Relaxed crystal structures

Ca2LuSbO6 (R-3), relaxed in r2SCAN:
{"group": "R-3", "cell": {"a": 5.712, "c": 13.851}, "sites": [["Ca", "6c", 0, 0, 0.2669], ["Lu", "3a", 0, 0, 0], ["Sb", "3b", 0, 0, 0.5], ["O", "18f", 0.0274, 0.4176, 0.2506]]}
